Relaxed surfaces of In4CdSSb4 (Cm)

Miller indices refer to the conventional cell with roughly a = 15.0 Å, b = 4.5 Å, c = 11.1 Å, beta = 119.5°. A slab's termination, or an adsorbate's site, needn't be the most stable one. Unless it was free, the lattice is the bulk crystal's, which may come from another functional.

A (510) slab (5 Cd, 20 In, 5 S and 20 Sb atoms), relaxed in r2SCAN+rVV10 with the first 10 atoms held:
50
Lattice="11.0351 0 0 -3.7284 13.1167 0 0 0 23.6813" pbc="T T F"
In 7.458 1.514 11.729
Cd 0.222 4.155 11.698
Sb 8.464 4.122 11.756
S 1.004 6.715 11.809
Sb 4.498 9.324 11.834
In 7.327 9.344 11.798
Sb -2.737 11.98 11.776
Sb 4.645 1.415 11.902
In 3.576 6.678 11.873
In 0.047 11.862 11.984
Sb 4.546 9.595 6.849
Sb 4.315 1.592 6.978
Sb 8.235 4.169 7.001
Sb 0.838 6.769 7.119
S -2.69 12.094 7.393
In 3.542 7.161 7.739
In 7.015 1.778 7.786
Cd 7.158 9.856 7.768
In -0.174 4.312 7.97
In -0.308 12.258 7.959
In 3.778 10.582 9.372
Sb 8.44 0.123 9.481
Cd 0.197 0.261 9.46
In 3.639 2.66 9.518
In 7.39 5.351 9.471
Sb 8.292 8.013 9.518
S 1.037 2.775 9.591
Sb 4.559 5.331 9.588
In 0.054 7.831 9.631
Sb 0.976 10.508 9.702
Sb 8.343 0.091 14.003
Sb 0.946 2.766 14.037
Sb 8.448 8.093 14.041
S 1.009 10.588 14.013
Sb 4.656 5.389 14.15
In 7.495 5.447 14.082
Cd 0.226 7.997 14.089
In 0.152 0.05 14.216
In 3.721 2.742 14.235
In 3.595 10.588 14.195
Cd -0.186 12.193 15.638
In 7.175 1.914 15.717
In -0.269 4.518 15.847
In 7.173 9.788 15.853
In 3.421 7.126 15.959
S 4.753 1.354 16.081
Sb 8.063 4.354 16.677
Sb 0.762 6.983 16.671
Sb 4.467 9.614 16.698
Sb -2.712 12.186 16.721

A (11-4) slab (5 Cd, 20 In, 5 S and 20 Sb atoms), relaxed in r2SCAN+rVV10 with the first 10 atoms held:
50
Lattice="7.8168 0 0 2.7706 18.5096 0 0 0 23.7148" pbc="T T F"
In 7.911 10.957 11.699
Sb 7.904 13.758 11.722
Sb 7.812 2.727 11.85
In 2.853 7.249 11.8
Sb 2.78 10.057 11.795
In 10.55 18.428 11.793
S 5.292 6.424 11.874
In 5.288 14.796 11.898
Cd 5.221 3.75 12.015
Sb 5.384 17.589 11.968
Sb 8.031 2.903 6.91
Sb 5.7 17.697 6.927
Sb 5.504 6.644 7.04
Sb 2.841 10.306 6.982
S 7.869 13.753 7.551
In 0.427 0.231 7.678
In 3.032 7.627 7.792
In 5.612 3.978 7.863
In 5.768 15.086 7.867
Cd 8.288 11.22 8.077
In 1.262 3.65 9.448
In 4.101 10.903 9.423
In 9.249 14.718 9.45
Sb 9.242 17.519 9.458
Sb 1.283 6.467 9.622
Cd 6.433 7.399 9.588
Sb 4.058 13.734 9.561
In 6.575 18.482 9.553
Sb 3.917 2.785 9.733
S 6.567 10.095 9.654
Sb 1.392 6.271 14.013
In 6.526 7.222 14.023
Sb 6.583 10.044 14.003
S 3.942 2.711 14.134
Sb 9.177 17.413 14.053
In 1.442 3.45 14.159
In 3.941 11.058 14.216
Sb 4.035 13.857 14.202
In 9.151 14.574 14.175
Cd 3.892 0.063 14.282
In 0.446 0.041 15.731
In 5.652 3.76 15.672
In 2.989 7.613 15.84
In 8.243 11.347 15.904
Cd 5.794 15.155 15.92
S 5.42 17.664 16.338
Sb 5.438 6.411 16.51
Sb 8.078 2.679 16.632
Sb 2.875 10.236 16.734
Sb 8.153 13.99 16.761

A (30-2) slab (5 Cd, 20 In, 5 S and 20 Sb atoms), relaxed in r2SCAN+rVV10 with the first 10 atoms held:
50
Lattice="4.5616 0 0 0 31.6689 0 0 0 23.6403" pbc="T T F"
Sb 2.281 11.183 11.706
In 0 12.809 11.722
In 0 19.025 11.74
S 2.281 4.725 11.833
Sb 2.281 17.386 11.776
Sb 2.281 23.846 11.847
In 0 31.57 11.777
Cd 0 6.13 11.863
In 0 25.484 11.934
Sb 2.281 29.956 11.874
Sb 2.281 16.941 6.864
Sb 2.281 29.981 6.895
Sb 2.281 4.463 7.001
Sb 2.281 11.198 7.046
S 2.281 23.628 7.401
In 0 5.914 7.695
In 0 18.333 7.668
In 0 31.351 7.729
Cd 0 24.721 7.914
In 0 12.457 8.024
In 2.281 9.53 9.382
Cd 2.281 15.835 9.443
Sb 0 20.59 9.387
In 2.281 28.6 9.398
In 2.281 22.234 9.47
Sb 0 26.952 9.534
In 2.281 3.348 9.613
Sb 0 7.896 9.605
Sb 0 1.716 9.65
S 0 14.341 9.673
Sb 0 1.624 14.013
Sb 0 7.979 13.963
S 0 26.978 14.014
In 2.281 3.271 14.061
In 2.281 9.621 14.116
Sb 0 14.313 14.115
Sb 0 20.582 14.106
In 2.281 15.944 14.17
In 2.281 22.225 14.19
Cd 2.281 28.484 14.258
In 0 25.089 15.649
Cd 0 18.39 15.775
In 0 5.993 15.871
In 0 12.166 15.915
In 0 31.136 15.854
S 2.281 17.284 16.275
Sb 2.281 4.555 16.59
Sb 2.281 23.815 16.585
Sb 2.281 10.78 16.721
Sb 2.281 29.785 16.74

A (010) slab (5 Cd, 20 In, 5 S and 20 Sb atoms), relaxed in r2SCAN+rVV10:
50
Lattice="11.0351 0 0 3.5782 12.9613 0 0 0 23.5031" pbc="T T F"
Sb 4.538 2.537 6.832
Sb 12.021 5.161 6.813
Sb 7.988 7.602 6.841
Sb 4.343 10.153 6.85
S 8.355 0.072 7.411
In 10.699 7.462 7.636
In 7.125 2.257 7.734
In 7.037 10.092 7.694
Cd 3.607 5.014 7.801
In 14.372 12.582 7.801
In 3.765 1.464 9.341
In 11.179 4.205 9.312
In 7.242 6.603 9.377
In 3.683 8.996 9.378
Sb 0.921 1.48 9.482
Sb 8.36 3.99 9.504
Sb 11.924 9.18 9.472
Sb 8.323 11.807 9.464
S 4.665 6.608 9.566
Cd 11.118 11.845 9.572
S 8.412 0.141 11.752
In 11.008 0.089 11.752
In 7.456 2.559 11.752
Sb 4.661 2.682 11.752
Sb 12.113 5.285 11.752
Cd 3.883 5.386 11.752
Sb 8.137 7.847 11.752
In 10.975 7.833 11.752
Sb 4.486 10.359 11.752
In 7.307 10.545 11.752
S 4.665 6.608 13.937
Cd 11.118 11.845 13.931
Sb 0.921 1.48 14.021
Sb 8.36 3.99 13.999
Sb 11.924 9.18 14.031
Sb 8.323 11.807 14.039
In 7.242 6.603 14.126
In 3.683 8.996 14.125
In 3.765 1.464 14.162
In 11.179 4.205 14.191
Cd 3.607 5.014 15.702
In 14.372 12.582 15.702
In 7.125 2.257 15.769
In 7.037 10.092 15.809
In 10.699 7.462 15.868
S 8.355 0.072 16.092
Sb 4.538 2.537 16.671
Sb 12.021 5.161 16.69
Sb 7.988 7.602 16.663
Sb 4.343 10.153 16.653

A (51-3) slab (5 Cd, 20 In, 5 S and 20 Sb atoms), relaxed in r2SCAN+rVV10 with the first 18 atoms held:
50
Lattice="10.0294 0 0 -1.122 13.5901 0 0 0 25.9666" pbc="T T F"
In 8.836 3.738 10.916
Sb 2.051 10.052 11.144
In 2.952 1.796 11.401
S 5.972 8.07 11.596
Sb -0.174 6.122 11.977
In 5.783 13.285 12.054
In -0.018 11.468 12.381
Sb 3.994 4.16 12.504
Cd 4.129 9.489 12.924
Sb 7.919 2.117 13.053
In 7.799 7.48 13.31
Sb 2.136 0.204 13.537
In 1.914 5.538 13.795
S 4.935 11.812 13.99
In 5.868 3.437 14.447
Sb 8.818 9.864 14.37
In 0.067 1.62 14.774
Sb 2.956 7.902 14.898
In 6.81 6.855 7.14
Sb 0.338 11.325 7.123
Sb 4.609 9.201 7.675
Sb 9.16 8.802 7.985
In 3.292 3.92 8.14
Sb 3.206 6.843 8.607
In 2.746 11.239 8.736
In -0.668 13.287 8.873
Cd 5.72 2.567 9.07
S 7.058 4.641 9.333
Sb 0.918 2.451 9.42
In 6.802 9.476 9.561
Sb 4.905 0.133 10.039
In 0.884 7.815 9.98
Cd 5.029 5.892 10.573
Sb 7.747 11.904 10.687
Sb 6.758 5.925 15.278
Cd 2.906 12.746 15.319
In 6.801 11.213 15.804
Sb 0.846 4.058 15.954
In 0.775 9.177 16.299
S 5.17 2.217 16.528
Sb 8.696 0.19 16.888
In 4.936 7.376 16.877
Cd 3.302 3.879 17.079
In 8.916 5.744 17.107
In -0.069 12.547 17.297
Sb 2.303 11.315 17.632
In 6.656 3.992 17.993
Sb 6.447 9.455 18.078
Sb 9.068 8.209 18.446
S 4.552 5.45 18.537

A (11-2) slab (3 Cd, 12 In, 3 S and 12 Sb atoms), relaxed in r2SCAN+rVV10 with the first 12 atoms held:
30
Lattice="7.8168 0 0 0.1086 11.9244 0 0 0 24.6242" pbc="T T F"
Sb 2.614 0.9 10.435
In 1.522 5.794 10.69
S 3.961 5.058 11.07
In 2.626 10.213 11.426
Sb 5.242 9.185 11.656
Cd 3.89 2.636 12.213
Sb 6.481 1.626 12.446
In 5.249 6.583 12.694
Sb 0.118 5.787 13.123
In 6.557 10.929 13.455
Sb 1.391 10.219 13.934
In 0.191 3.189 14.19
S 5.368 7.657 7.835
Sb 7.046 11.88 7.814
In 3.451 9.254 7.958
In 4.375 11.919 8.389
Sb 0.33 4.262 8.638
Cd 5.779 5.532 9.218
In 6.674 9.402 9.191
Sb 1.418 8.376 9.636
In 7.727 1.767 9.867
S 2.753 2.48 14.593
In 1.012 7.625 15.026
Sb 3.705 6.713 15.063
Cd 3.32 11.793 15.176
In 4.446 4.089 15.621
Sb 5.763 11.112 16.229
In 5.612 8.319 16.36
Sb 6.949 3.8 16.835
Sb 7.596 6.584 17.398

A (110) slab (6 Cd, 24 In, 6 S and 24 Sb atoms), relaxed in r2SCAN+rVV10 with the first 24 atoms held:
60
Lattice="10.0294 0 0 3.9801 15.1185 0 0 0 27.3108" pbc="T T F"
Cd 8.278 3.257 11.493
Sb 6.2 5.124 11.515
Cd 10.268 10.816 11.493
Sb 8.19 12.684 11.515
Sb 7.106 0.887 12.383
Sb 9.096 8.446 12.383
In 10.97 6.374 12.463
In 12.96 13.934 12.463
In 1.919 2.263 13.281
S 10.122 4.075 13.257
In 3.909 9.822 13.281
S 12.112 11.634 13.257
In 5.169 5.496 14.087
In 7.159 13.055 14.087
Sb 2.991 7.285 14.153
Sb 4.981 14.845 14.153
In 6.064 1.195 14.973
Sb 3.975 3.105 14.987
In 8.054 8.754 14.973
Sb 5.965 10.664 14.987
Cd 9.316 4.36 15.796
Sb 7.238 6.228 15.818
Cd 11.306 11.92 15.796
Sb 9.228 13.787 15.818
Sb 7.582 12.196 7.204
Sb 9.373 14.382 7.688
Sb 7.72 7.339 7.866
In 3.289 8.892 8.045
Cd 8.93 9.868 8.055
In 11.473 12.937 8.718
In 9.683 5.642 8.8
S 9.032 3.163 9.016
S 11.234 10.495 9.11
In 0.498 1.292 9.579
In 6.286 11.799 9.676
Sb 2.065 6.577 9.816
Sb 3.949 13.659 9.796
In 3.788 4.514 10.332
In 9.142 15.064 10.497
In 6.987 7.725 10.604
Sb 4.818 9.548 10.571
Sb 2.999 1.88 10.652
Sb 8.355 1.829 16.534
Sb 10.155 9.507 16.703
In 2.238 7.612 16.818
In 4.224 14.8 16.911
S 11.345 5.124 17.22
S 13.152 12.631 17.425
In 4.925 10.81 17.638
In 3.029 3.13 17.661
In 7.591 13.861 18.079
In 6.655 2.964 18.333
In 6.024 6.645 18.397
Sb 1.908 0.836 18.879
Cd 9.815 6.106 18.862
Sb 3.895 8.452 18.867
In 8.453 9.598 18.931
Sb 6.782 11.714 19.641
Sb 4.762 4.298 19.651
Sb 8.006 7.257 20.426

A (11-1) slab (3 Cd, 12 In, 3 S and 12 Sb atoms), relaxed in r2SCAN+rVV10 with the first 12 atoms held:
30
Lattice="7.8168 0 0 -1.2224 9.9546 0 0 0 26.7381" pbc="T T F"
Sb -0.004 5.068 11.163
In 3.848 1.585 11.382
Sb 6.464 0.703 11.959
In 1.522 7.144 12.246
S 3.961 6.589 12.861
In -0.037 2.969 13.029
Sb 2.614 2.473 13.728
In 5.249 8.587 13.846
Sb 0.118 7.993 14.527
Cd 3.89 4.723 14.782
Sb 6.481 3.86 15.356
In 2.517 0.376 15.575
Sb 0.326 1.715 7.337
In 5.46 2.042 7.943
In 3.366 9.343 8.445
S 5.307 7.813 8.762
In 1.195 3.654 9.109
Sb 3.96 3.784 9.495
In 6.579 9.872 9.589
Sb 1.364 9.17 10.345
Cd 5.23 6.063 10.645
Sb 4.024 9.672 16.174
In 0.013 5.993 16.539
S 2.545 5.489 16.866
In 6.79 1.972 17.453
In 4.343 7.201 17.47
Sb 1.484 0.934 18.106
Cd 3.091 3.203 18.191
Sb 6.409 6.154 19.02
Sb 5.511 3.481 19.516
